Relaxed structures from a DFT study of interstitial O in amorphous In-Ga-Zn oxide (In:Ga:Zn = 2:3:1)

They can include metastable forms and reference structures, such as a clean host or a free molecule. Learned potentials proposed many of the starting structures, and made any amorphous part.

A periodic cell (Ga36In24O103Zn12), relaxed in r2SCAN:
175
Lattice="12.9451 0 0 0 12.9451 0 0 0 12.9451" pbc="T T T"
Ga 3.509 9.192 0.035
In 0.062 3.348 0.174
In 2.855 5.695 0.257
O 10.318 9.121 0.308
O 0.306 1.241 0.363
O 12.142 5.339 0.381
O 5.713 0.131 0.474
In 7.804 0.233 0.635
O 7.098 3.45 0.6
O 0.721 11.535 0.566
Ga 12.813 7.12 0.714
O 9.341 1.784 0.944
O 6.423 6.427 0.942
Zn 5.283 3.389 0.952
O 1.717 4.073 1.08
O 0.093 9.145 1.391
O 6.871 9.318 1.435
In 1.936 0.633 1.515
O 1.525 6.902 1.555
O 3.974 2.167 1.666
O 4.18 4.836 1.682
In 8.054 7.597 1.662
In 11.182 1.118 1.772
O 8.895 5.403 1.886
O 3.185 9.422 1.906
Ga 8.081 2.775 2.03
O 11.85 3.093 2.023
Ga 10.935 8.901 2.024
O 8.502 11.759 2.002
O 11.613 7.136 2.144
Ga 12.892 11.155 2.249
Ga 2.875 3.533 2.437
In 10.893 5.096 2.432
In 5.204 0.591 2.502
O 7.154 1.275 2.493
O 11.161 10.67 2.535
Ga 1.566 8.666 2.554
Zn 5.494 5.944 2.718
Ga 7.185 10.627 2.668
O 12.807 0.013 2.788
O 3.19 12.539 2.838
O 9.402 8.463 2.976
Ga 3.809 10.756 3.056
O 5.542 11.406 3.071
O 1.83 2.053 3.204
Zn 0.944 5.914 3.32
O 6.456 4.201 3.446
O 1.118 10.351 3.41
O 9.011 3.401 3.519
Zn 0.121 3.029 3.649
O 10.441 0.762 3.748
Ga 8.171 5.154 3.698
O 7.214 6.768 3.7
In 9.749 11.709 3.737
O 2.303 4.635 3.86
O 12.365 4.855 3.94
O 1.182 7.685 4.074
O 4.537 6.574 4.34
O 8.175 10.477 4.256
O 4.889 1.612 4.433
O 9.819 5.916 4.481
Ga 9.681 7.779 4.647
Ga 12.373 0.145 4.658
In 2.81 0.866 4.775
Ga 5.641 3.314 4.798
O 3.348 10.236 4.809
In 9.222 1.953 5.048
Ga 3.327 5.477 5.131
O 12.618 1.887 5.179
O 11.246 8.685 5.168
Ga 1.57 10.745 5.151
O 11.291 11.719 5.266
O 1.166 12.516 5.314
O 7.981 0.337 5.452
Ga 0.067 8.066 5.467
O 5.924 9.211 5.483
In 6.104 7.143 5.589
O 4.378 4.125 5.861
In 11.308 5.028 5.872
Ga 7.591 9.95 5.893
O 8.411 8.118 5.985
Ga 4.734 10.6 6.045
O 4.07 12.512 6.034
O 6.843 2.775 6.124
In 5.957 0.681 6.165
O 10.095 3.363 6.251
O 12.649 6.606 6.444
O 0.708 9.63 6.364
O 6.432 11.445 6.494
O 2.384 1.966 6.62
O 7.353 5.545 6.629
O 2.458 6.235 6.558
Ga 0.556 2.336 6.74
In 11.342 10.233 6.683
O 0.11 4.091 6.86
O 9.028 10.695 7.064
Ga 8.463 12.536 7.105
O 9.905 0.71 7.348
Ga 8.522 6.774 7.375
Ga 6.794 4.008 7.542
Ga 0.982 5.581 7.53
O 10.203 6.097 7.456
Zn 3.682 3.325 7.567
O 5.354 7.259 7.642
Zn 3.136 0.373 7.713
O 4.874 1.502 7.836
O 4.396 10.176 7.879
Zn 3.647 6.556 8.056
O 12.902 1.418 8.202
In 9.971 2.692 8.192
O 11.034 8.803 8.279
O 7.217 0.052 8.434
Zn 5.783 11.474 8.434
O 2.147 11.839 8.4
O 5.244 4.343 8.549
In 2.385 9.795 8.485
O 11.874 11.36 8.496
Ga 11.362 6.909 8.649
O 2.417 4.642 8.67
O 8.007 3.222 8.757
O 7.983 7.817 8.759
Zn 0.469 12.562 8.757
O 0.185 6.45 9.002
In 8.983 9.615 9.043
Zn 10.587 12.756 8.963
O 11.265 4.004 9.246
In 5.958 8.443 9.197
O 3.014 7.935 9.29
O 6.975 10.313 9.434
O 0.638 9.338 9.555
Ga 5.005 1.36 9.671
O 3.171 1.532 9.714
Ga 11.871 9.911 9.748
O 10.501 1.435 9.949
In 12.415 2.377 9.998
O 9.504 11.534 10.012
O 10.554 6.504 10.307
Ga 5.279 4.394 10.397
In 7.58 12.295 10.4
Ga 2.207 4.439 10.479
In 1.273 7.584 10.509
O 5.349 12.649 10.48
Ga 7.784 2.725 10.551
O 0.467 0.371 10.697
O 5.928 2.643 10.656
O 10.291 9.21 10.687
Ga 10.614 4.695 10.877
Ga 2.09 1.24 11.118
O 1.24 2.962 11.12
O 8.901 3.992 11.306
O 6.35 5.581 11.255
O 6.104 8.484 11.284
O 8.136 1.131 11.443
O 3.785 4.409 11.441
O 1.529 5.805 11.538
O 12.194 10.848 11.476
O 11.447 3.115 11.794
Ga 10.375 7.677 11.842
Zn 10.053 1.651 11.921
O 12.487 7.95 12.025
O 1.974 9.162 12.005
In 10 10.867 12.139
Ga 4.561 12.384 12.202
Ga 5.725 7.01 12.269
O 7.899 11.355 12.277
Ga 12.69 12.607 12.275
O 2.931 0.322 12.472
Zn 6.551 9.929 12.538
O 4.623 10.575 12.544
O 8.704 7.15 12.559
Ga 0.346 9.761 12.555
O 10.852 5.64 12.669
In 7.986 5.197 12.773
O 3.997 7.413 12.773
O 10.892 12.825 12.806

A periodic cell (Ga36In24O103Zn12), relaxed in HSE06:
175
Lattice="12.9451 0 0 0 12.9451 0 0 0 12.9451" pbc="T T T"
Ga 3.497 9.185 0.02
In 0.052 3.323 0.184
In 2.835 5.685 0.241
O 10.332 9.136 0.283
O 0.374 1.234 0.378
O 12.152 5.328 0.356
O 5.706 0.095 0.493
O 0.698 11.503 0.549
In 7.792 0.219 0.641
O 7.09 3.467 0.618
Ga 12.815 7.114 0.693
O 9.322 1.758 0.946
Zn 5.267 3.383 0.944
O 6.433 6.414 0.97
O 1.711 4.064 1.075
O 0.082 9.114 1.365
In 2.042 0.733 1.485
O 1.522 6.893 1.533
O 6.878 9.312 1.462
O 3.947 2.158 1.662
O 4.171 4.835 1.669
In 8.05 7.59 1.67
In 11.144 1.112 1.797
O 8.909 5.362 1.884
O 3.181 9.421 1.886
Ga 8.079 2.761 2.024
O 11.828 3.075 2.011
Ga 10.94 8.891 1.997
O 8.482 11.762 2.016
O 11.603 7.121 2.108
Ga 12.889 11.188 2.231
Ga 2.868 3.563 2.444
In 10.902 5.101 2.41
In 5.203 0.581 2.514
O 7.127 1.277 2.465
Ga 1.554 8.67 2.52
O 11.177 10.645 2.537
Zn 5.492 5.926 2.745
Ga 7.171 10.631 2.686
O 12.747 0.022 2.792
O 3.188 12.556 2.819
O 9.412 8.446 2.956
Ga 3.781 10.764 3.035
O 5.521 11.4 3.064
O 1.837 2.077 3.217
Zn 0.945 5.923 3.323
O 1.137 10.373 3.351
O 8.971 3.37 3.533
O 6.439 4.214 3.48
Zn 0.094 3.006 3.644
Ga 8.177 5.131 3.687
O 7.248 6.76 3.698
In 9.763 11.68 3.716
O 10.389 0.747 3.752
O 2.333 4.681 3.858
O 12.359 4.845 3.906
O 1.155 7.708 4.041
O 8.181 10.476 4.255
O 4.885 1.615 4.424
O 4.583 6.562 4.4
O 9.814 5.901 4.481
Ga 9.649 7.762 4.633
Ga 12.365 0.13 4.66
In 2.795 0.871 4.77
Ga 5.629 3.312 4.82
O 3.328 10.245 4.785
In 9.22 1.944 5.063
Ga 1.545 10.73 5.108
O 12.609 1.867 5.179
Ga 3.352 5.469 5.159
O 11.198 8.657 5.179
O 11.268 11.717 5.263
O 1.16 12.502 5.289
Ga 0.026 8.057 5.432
O 7.943 0.37 5.481
O 5.913 9.227 5.467
In 6.17 7.173 5.584
O 4.345 4.088 5.874
In 11.321 5.023 5.853
Ga 7.572 9.973 5.886
O 8.377 8.102 5.983
Ga 4.707 10.62 6.018
O 4.053 12.53 5.998
In 5.93 0.688 6.168
O 6.814 2.781 6.15
O 10.105 3.355 6.25
O 0.612 9.65 6.274
O 12.694 6.572 6.386
O 6.41 11.454 6.473
O 2.363 1.942 6.61
O 2.489 6.229 6.595
Ga 0.546 2.332 6.74
O 7.345 5.553 6.673
In 11.377 10.227 6.662
O 0.104 4.086 6.82
O 9.004 10.697 7.057
Ga 8.446 12.54 7.104
O 9.88 0.717 7.35
O 10.242 6.106 7.435
Ga 8.557 6.756 7.367
Ga 0.99 5.548 7.538
Zn 3.643 3.345 7.606
Ga 6.788 4 7.565
Zn 3.145 0.374 7.693
O 5.45 7.36 7.678
O 4.332 10.258 7.83
O 4.871 1.455 7.856
Zn 3.652 6.917 7.915
O 12.883 1.44 8.21
In 9.979 2.695 8.19
O 11.052 8.818 8.27
Zn 5.818 11.399 8.416
O 11.871 11.368 8.483
O 2.161 11.921 8.53
O 7.216 12.944 8.454
O 5.247 4.32 8.568
O 2.286 4.499 8.661
Ga 11.357 6.919 8.66
In 2.456 9.918 8.683
O 8.023 3.215 8.761
O 8.121 7.778 8.8
Zn 0.442 12.59 8.775
O 0.187 6.481 8.969
In 9.029 9.638 9.012
Zn 10.574 12.762 8.952
O 11.261 3.996 9.263
O 3.018 8.014 9.341
In 6.154 8.322 9.317
O 7.008 10.257 9.434
O 0.645 9.356 9.551
Ga 5.011 1.35 9.689
Ga 11.881 9.929 9.739
O 3.199 1.6 9.765
O 10.505 1.442 9.939
In 12.412 2.382 10.01
O 9.505 11.536 10.012
O 10.563 6.499 10.312
Ga 5.273 4.381 10.406
In 7.582 12.285 10.407
Ga 2.196 4.412 10.47
In 1.252 7.585 10.491
O 5.366 12.644 10.501
Ga 7.797 2.72 10.553
O 0.462 0.388 10.715
O 5.947 2.64 10.659
O 10.302 9.215 10.669
Ga 10.612 4.685 10.888
Ga 2.089 1.248 11.12
O 1.219 2.958 11.148
O 8.892 4.005 11.31
O 6.329 5.586 11.268
O 8.141 1.123 11.439
O 3.774 4.404 11.433
O 6.16 8.451 11.36
O 1.551 5.816 11.503
O 12.19 10.858 11.461
O 11.441 3.093 11.805
Ga 10.373 7.684 11.829
Zn 10.06 1.622 11.918
O 12.489 7.944 12.006
O 1.968 9.173 11.985
In 10.019 10.873 12.114
Ga 4.569 12.367 12.201
Ga 5.707 6.985 12.318
O 7.92 11.357 12.277
Ga 12.709 12.618 12.295
O 2.947 0.312 12.456
Ga 0.334 9.761 12.544
O 4.623 10.553 12.515
O 8.73 7.133 12.594
Zn 6.563 9.94 12.58
O 10.892 5.615 12.656
In 7.987 5.195 12.78
O 3.985 7.404 12.783
O 10.914 12.831 12.821

A periodic cell (Ga36In24O103Zn12, charge -1, net moment 1 μB), relaxed in r2SCAN:
175
Lattice="12.9451 0 0 0 12.9451 0 0 0 12.9451" pbc="T T T"
Ga 3.487 9.22 0.094
In 0.008 3.488 0.226
O 0.285 1.327 0.373
O 11.911 5.319 0.409
In 2.853 5.744 0.408
O 10.258 9.17 0.355
O 5.715 0.167 0.488
Zn 4.97 3.373 0.467
O 6.912 3.466 0.63
O 0.742 11.598 0.578
In 7.802 0.273 0.676
Ga 12.741 6.925 0.693
O 6.441 6.489 0.882
O 9.29 1.841 0.975
O 1.671 4.143 1.211
In 1.947 0.729 1.494
O 0.042 9.27 1.453
O 6.905 9.319 1.456
O 3.856 2.149 1.596
O 1.464 6.959 1.581
In 8.096 7.593 1.67
In 11.162 1.139 1.786
O 4.198 4.824 1.757
O 8.87 5.378 1.902
O 3.139 9.438 1.948
Ga 10.97 8.942 2.048
O 8.48 11.79 2.043
Ga 7.931 2.836 2.057
O 11.845 3.075 2.076
O 11.637 7.187 2.195
In 10.912 5.097 2.339
Ga 12.893 11.192 2.261
In 5.16 0.645 2.468
Ga 2.885 3.562 2.498
O 11.136 10.733 2.546
O 7.128 1.278 2.56
Ga 1.491 8.687 2.581
Zn 5.531 5.894 2.735
Ga 7.172 10.64 2.693
O 12.822 0.047 2.806
O 3.164 12.557 2.822
O 9.425 8.469 3.002
Ga 3.785 10.778 3.087
O 5.524 11.424 3.069
O 1.829 2.097 3.262
Zn 0.905 5.924 3.346
O 8.994 3.397 3.508
O 6.5 4.208 3.515
O 1.076 10.366 3.465
Zn 0.1 3.053 3.685
Ga 8.205 5.162 3.73
O 7.21 6.77 3.686
O 10.47 0.762 3.767
In 9.733 11.725 3.775
O 2.29 4.686 3.926
O 12.312 4.879 3.953
O 1.172 7.693 4.125
O 8.174 10.464 4.277
O 4.862 1.645 4.403
O 4.555 6.574 4.383
O 9.779 5.937 4.562
Ga 12.37 0.146 4.67
In 2.788 0.859 4.744
Ga 9.662 7.798 4.681
Ga 5.625 3.318 4.821
O 3.331 10.197 4.827
In 9.241 1.97 5.007
O 12.638 1.882 5.21
Ga 3.33 5.51 5.189
O 11.231 8.682 5.234
Ga 1.569 10.747 5.186
O 11.305 11.704 5.282
O 8.078 0.3 5.444
O 1.162 12.52 5.355
Ga 0.052 8.071 5.512
O 5.929 9.242 5.47
In 6.134 7.169 5.595
O 4.364 4.124 5.879
In 11.279 5.045 5.895
Ga 7.59 9.972 5.925
O 4.077 12.485 5.876
In 5.995 0.601 6.027
O 8.367 8.096 6.022
O 6.816 2.674 6.121
Ga 4.737 10.599 6.054
O 10.06 3.374 6.258
O 0.717 9.63 6.418
O 12.646 6.607 6.501
O 6.46 11.467 6.52
O 2.445 1.948 6.643
O 7.331 5.499 6.736
O 2.515 6.148 6.726
In 11.341 10.242 6.727
Ga 0.598 2.337 6.752
O 0.117 4.091 6.812
O 9.071 10.677 7.076
Ga 8.58 12.549 7.114
O 10.08 0.663 7.323
Ga 8.493 6.765 7.453
Zn 3.169 0.294 7.641
Zn 3.543 3.42 7.568
Ga 6.831 3.886 7.553
Ga 0.953 5.555 7.579
O 10.195 6.112 7.566
O 5.398 7.34 7.626
O 4.391 10.26 7.886
O 5.049 0.746 7.981
O 12.934 1.471 8.229
In 10.016 2.608 8.175
Zn 3.691 6.732 8.154
O 11.05 8.788 8.337
Zn 5.745 11.728 8.431
O 2.089 11.888 8.379
O 7.522 0.119 8.507
O 5.256 3.77 8.529
In 2.338 9.876 8.476
O 11.88 11.352 8.538
O 2.083 4.251 8.72
Ga 11.398 6.914 8.727
O 8.079 3.201 8.782
O 7.955 7.858 8.807
Zn 0.428 12.612 8.788
Zn 10.583 12.744 9.033
O 0.238 6.468 9.062
In 8.96 9.645 9.075
O 11.274 3.984 9.183
In 5.892 8.608 9.166
O 3.078 8.162 9.353
O 6.947 10.423 9.377
O 0.633 9.333 9.616
Ga 5.038 1.413 9.703
O 3.225 1.668 9.71
O 3.658 5.523 9.716
Ga 11.872 9.913 9.797
O 10.573 1.435 9.988
In 12.475 2.423 10.03
O 9.538 11.514 10.088
Ga 5.107 4.404 10.373
In 7.598 12.31 10.435
O 10.707 6.429 10.493
Ga 7.763 2.731 10.565
In 1.377 7.61 10.562
O 5.392 12.693 10.558
O 0.507 0.413 10.714
Ga 2.322 4.458 10.65
O 10.28 9.2 10.711
O 5.927 2.669 10.76
Ga 10.57 4.614 10.786
Ga 2.141 1.311 11.109
O 1.249 3.003 11.214
O 6.258 5.573 11.216
O 8.87 4.029 11.323
O 6.145 8.525 11.274
O 8.163 1.157 11.47
O 12.182 10.868 11.52
O 1.569 5.839 11.654
O 11.408 3.196 11.781
O 3.848 4.101 11.848
Zn 10.055 1.674 11.95
Ga 10.423 7.757 11.89
O 12.449 7.96 12.108
O 1.947 9.169 12.071
Ga 5.685 7.039 12.208
In 10.004 10.914 12.188
Ga 4.57 12.398 12.221
O 7.895 11.379 12.317
Ga 12.72 12.667 12.303
O 2.939 0.335 12.442
Ga 0.317 9.771 12.612
Zn 6.544 9.951 12.579
O 4.617 10.588 12.596
O 8.934 6.981 12.669
In 7.867 5.165 12.789
O 3.984 7.444 12.789
O 10.903 12.874 12.828

A periodic cell (Ga36In24O103Zn12, charge -1, net moment 1 μB), relaxed in HSE06:
175
Lattice="12.9451 0 0 0 12.9451 0 0 0 12.9451" pbc="T T T"
Ga 3.481 9.213 0.084
In 0.01 3.467 0.227
O 10.268 9.19 0.335
O 0.355 1.329 0.363
O 11.944 5.305 0.416
In 2.839 5.747 0.404
O 5.712 0.13 0.502
Zn 4.972 3.399 0.476
O 6.919 3.487 0.64
O 0.728 11.579 0.564
In 7.792 0.255 0.683
Ga 12.744 6.927 0.682
O 6.454 6.478 0.895
O 9.276 1.816 0.973
O 1.679 4.13 1.191
O 0.036 9.259 1.437
In 2.009 0.783 1.48
O 6.916 9.317 1.471
O 3.865 2.16 1.607
O 1.461 6.958 1.566
In 8.085 7.584 1.683
In 11.126 1.13 1.804
O 4.186 4.842 1.753
O 8.887 5.35 1.907
O 3.143 9.44 1.935
Ga 7.935 2.823 2.046
Ga 10.963 8.934 2.028
O 11.833 3.05 2.055
O 8.469 11.792 2.057
O 11.625 7.182 2.167
Ga 12.89 11.203 2.244
In 10.923 5.098 2.307
In 5.161 0.641 2.475
O 7.11 1.277 2.531
Ga 2.882 3.585 2.499
Ga 1.488 8.696 2.552
O 11.149 10.708 2.558
Ga 7.161 10.643 2.703
O 12.773 0.049 2.799
Zn 5.529 5.889 2.759
O 3.168 12.575 2.81
O 9.423 8.454 2.987
Ga 3.763 10.787 3.08
O 5.508 11.416 3.062
O 1.84 2.11 3.266
Zn 0.894 5.937 3.353
O 1.112 10.396 3.414
O 8.958 3.372 3.518
O 6.487 4.223 3.541
Zn 0.083 3.035 3.669
Ga 8.207 5.149 3.725
O 7.228 6.768 3.692
O 10.43 0.748 3.768
In 9.745 11.699 3.762
O 2.301 4.722 3.915
O 12.295 4.867 3.922
O 1.135 7.721 4.09
O 8.174 10.468 4.278
O 4.867 1.642 4.403
O 4.581 6.572 4.423
O 9.762 5.928 4.582
Ga 12.367 0.139 4.666
In 2.785 0.866 4.745
Ga 9.628 7.786 4.672
Ga 5.616 3.318 4.833
O 3.319 10.219 4.823
In 9.237 1.963 5.013
O 12.636 1.873 5.205
Ga 3.335 5.515 5.2
O 11.177 8.674 5.237
Ga 1.547 10.742 5.158
O 11.287 11.714 5.282
O 1.162 12.517 5.329
O 8.045 0.337 5.475
Ga 0.003 8.08 5.47
O 5.919 9.249 5.487
In 6.15 7.186 5.613
O 4.333 4.105 5.871
In 11.283 5.037 5.879
Ga 7.576 9.987 5.922
O 4.069 12.504 5.872
In 5.975 0.616 6.044
O 8.342 8.09 6.025
O 6.789 2.687 6.14
Ga 4.72 10.613 6.052
O 10.08 3.356 6.255
O 0.615 9.655 6.334
O 12.662 6.59 6.429
O 6.449 11.478 6.504
O 2.431 1.94 6.642
Ga 0.59 2.34 6.748
O 2.53 6.165 6.734
In 11.36 10.244 6.711
O 0.123 4.097 6.805
O 7.329 5.509 6.764
O 9.058 10.68 7.074
Ga 8.557 12.548 7.115
O 10.046 0.665 7.343
Ga 8.519 6.755 7.44
Ga 0.95 5.579 7.546
Zn 3.174 0.29 7.634
Zn 3.551 3.421 7.577
Ga 6.837 3.889 7.566
O 10.22 6.115 7.553
O 5.426 7.373 7.666
O 4.37 10.316 7.874
O 5.047 0.754 7.989
O 12.926 1.485 8.23
In 10.019 2.607 8.174
Zn 3.698 6.776 8.166
O 11.061 8.799 8.332
Zn 5.77 11.696 8.429
O 2.094 11.914 8.437
O 7.5 0.07 8.524
O 5.267 3.8 8.531
O 11.876 11.357 8.53
In 2.427 9.94 8.635
O 2.096 4.274 8.723
Ga 11.383 6.921 8.742
O 8.088 3.186 8.782
O 8.047 7.833 8.829
Zn 0.417 12.625 8.791
O 0.228 6.491 9.025
Zn 10.575 12.745 9.034
In 8.997 9.656 9.055
O 11.264 3.97 9.191
In 6.031 8.519 9.232
O 3.071 8.166 9.396
O 6.977 10.379 9.381
O 0.647 9.347 9.618
Ga 5.04 1.389 9.716
O 3.238 1.678 9.736
O 3.65 5.512 9.702
Ga 11.887 9.922 9.787
O 10.579 1.437 9.988
In 12.469 2.422 10.033
O 9.54 11.511 10.094
Ga 5.103 4.401 10.37
In 7.603 12.296 10.447
O 10.707 6.42 10.498
In 1.359 7.607 10.549
Ga 7.764 2.727 10.565
O 5.406 12.678 10.567
O 0.504 0.423 10.721
O 5.932 2.665 10.741
Ga 2.326 4.462 10.653
O 10.295 9.2 10.697
Ga 10.564 4.604 10.786
Ga 2.136 1.316 11.114
O 1.242 3.01 11.196
O 6.251 5.568 11.227
O 8.863 4.032 11.324
O 6.187 8.491 11.314
O 8.162 1.15 11.463
O 12.181 10.873 11.51
O 1.579 5.851 11.642
O 11.409 3.194 11.784
O 3.849 4.107 11.844
Zn 10.056 1.661 11.947
Ga 10.419 7.766 11.884
O 12.443 7.955 12.1
O 1.941 9.167 12.066
Ga 5.678 7.017 12.236
In 10.023 10.919 12.168
Ga 4.574 12.381 12.222
O 7.916 11.379 12.321
Ga 12.738 12.677 12.315
O 2.955 0.335 12.434
Ga 0.311 9.773 12.603
Zn 6.555 9.948 12.599
O 4.617 10.567 12.562
O 8.956 6.973 12.699
In 7.876 5.169 12.791
O 3.987 7.438 12.806
O 10.927 12.882 12.842

A periodic cell (Ga36In24O103Zn12, charge -2), relaxed in r2SCAN:
175
Lattice="12.9451 0 0 0 12.9451 0 0 0 12.9451" pbc="T T T"
Ga 3.502 9.228 0.07
In 0.053 3.496 0.2
O 10.274 9.206 0.339
O 0.303 1.33 0.373
O 11.927 5.324 0.374
In 2.881 5.702 0.353
O 5.73 0.166 0.488
Zn 4.999 3.374 0.505
O 0.747 11.598 0.553
In 7.818 0.271 0.66
O 6.94 3.471 0.68
Ga 12.757 6.931 0.669
O 6.439 6.498 0.911
O 9.316 1.83 0.973
O 1.655 4.18 1.268
O 0.052 9.275 1.434
O 6.899 9.335 1.441
In 1.975 0.746 1.482
O 3.862 2.15 1.616
O 1.481 6.96 1.554
In 8.074 7.602 1.696
In 11.192 1.141 1.771
O 4.195 4.829 1.793
O 8.879 5.376 1.924
O 3.148 9.444 1.93
Ga 10.965 8.945 2.034
O 8.487 11.781 2.028
Ga 7.979 2.8 2.062
O 11.855 3.083 2.05
O 11.631 7.195 2.153
Ga 12.903 11.183 2.239
In 10.927 5.106 2.303
In 5.17 0.648 2.472
Ga 2.893 3.57 2.523
O 7.144 1.257 2.558
Ga 1.498 8.676 2.562
O 11.148 10.725 2.555
Ga 7.168 10.648 2.684
O 12.824 0.034 2.791
Zn 5.513 5.89 2.775
O 3.168 12.558 2.816
O 9.428 8.466 3.004
Ga 3.78 10.779 3.083
O 5.522 11.427 3.069
O 1.824 2.095 3.259
Zn 0.944 5.901 3.311
O 1.09 10.358 3.445
O 8.985 3.384 3.529
O 6.478 4.227 3.596
O 10.47 0.757 3.748
Zn 0.092 3.066 3.681
Ga 8.191 5.15 3.741
O 7.197 6.773 3.701
In 9.729 11.724 3.766
O 12.307 4.903 3.918
O 2.295 4.663 3.974
O 1.154 7.679 4.107
O 8.169 10.457 4.268
O 4.857 1.653 4.41
O 4.529 6.547 4.433
O 9.752 5.939 4.576
Ga 12.37 0.131 4.652
In 2.779 0.855 4.746
Ga 9.643 7.797 4.692
O 3.329 10.18 4.82
Ga 5.602 3.323 4.888
In 9.263 1.951 5.028
O 12.624 1.867 5.181
O 11.223 8.668 5.232
Ga 1.566 10.729 5.173
Ga 3.315 5.479 5.262
O 11.294 11.701 5.277
O 1.155 12.5 5.333
O 8.078 0.281 5.42
Ga 0.047 8.036 5.514
O 5.917 9.242 5.455
In 6.108 7.167 5.621
In 11.254 5.054 5.876
Ga 7.578 9.968 5.919
O 4.075 12.467 5.854
In 5.991 0.583 6.016
O 4.354 4.11 5.985
O 8.341 8.084 6.032
Ga 4.731 10.598 6.055
O 6.812 2.646 6.153
O 10.022 3.391 6.27
O 0.714 9.61 6.403
O 12.617 6.603 6.534
O 6.461 11.456 6.529
O 2.417 1.929 6.627
Ga 0.576 2.344 6.732
O 0.052 4.084 6.699
In 11.339 10.234 6.717
O 7.272 5.471 6.82
O 2.487 6.088 6.798
O 9.066 10.675 7.067
Ga 8.58 12.549 7.101
O 10.068 0.687 7.293
Ga 8.451 6.751 7.484
Ga 6.789 3.83 7.604
Ga 0.909 5.456 7.628
O 10.159 6.121 7.568
O 5.353 7.353 7.623
Zn 3.158 0.311 7.656
Zn 3.414 3.449 7.684
O 4.39 10.253 7.89
O 5.052 0.694 7.961
O 12.897 1.454 8.189
In 10.015 2.627 8.19
Zn 3.698 6.634 8.236
O 11.033 8.797 8.33
O 2.076 11.868 8.332
In 2.325 9.853 8.445
Zn 5.719 11.749 8.45
O 7.539 0.149 8.488
O 11.881 11.359 8.518
O 5.228 3.518 8.604
O 1.812 4.094 8.717
Ga 11.387 6.918 8.706
O 8.076 3.211 8.833
O 7.916 7.883 8.807
Zn 0.437 12.62 8.786
Zn 10.604 12.772 9.006
O 0.211 6.472 9.07
In 8.935 9.661 9.071
O 11.281 4.026 9.167
In 5.839 8.631 9.159
O 3.069 8.154 9.34
O 6.924 10.444 9.387
Ga 5.086 1.561 9.606
O 0.624 9.335 9.6
O 3.244 1.667 9.667
O 3.804 5.498 9.796
Ga 11.864 9.921 9.777
O 10.644 1.463 9.957
In 12.574 2.51 9.959
O 9.54 11.542 10.059
In 7.596 12.347 10.416
Ga 5.12 4.413 10.504
Ga 2.341 4.505 10.502
O 10.688 6.449 10.491
O 5.42 12.787 10.528
Ga 7.782 2.763 10.628
In 1.37 7.613 10.55
O 0.552 0.436 10.694
O 10.266 9.219 10.702
Ga 10.605 4.633 10.796
O 5.957 2.689 10.867
Ga 2.184 1.349 11.096
O 1.308 3.029 11.241
O 6.341 5.564 11.282
O 6.139 8.526 11.268
O 8.923 4.031 11.376
O 8.216 1.164 11.474
O 12.192 10.881 11.491
O 1.584 5.83 11.609
O 11.468 3.202 11.743
Zn 10.119 1.68 11.909
Ga 10.418 7.777 11.889
O 3.857 4.1 11.951
O 12.451 7.974 12.091
O 1.956 9.177 12.055
Ga 5.7 7.04 12.218
In 10.015 10.939 12.158
Ga 4.601 12.438 12.178
O 7.902 11.39 12.294
Ga 12.751 12.686 12.272
O 2.965 0.36 12.43
Ga 0.324 9.783 12.592
Zn 6.544 9.965 12.556
O 4.618 10.614 12.553
O 8.949 7.002 12.706
In 7.892 5.174 12.828
O 3.998 7.447 12.797
O 10.931 12.888 12.8
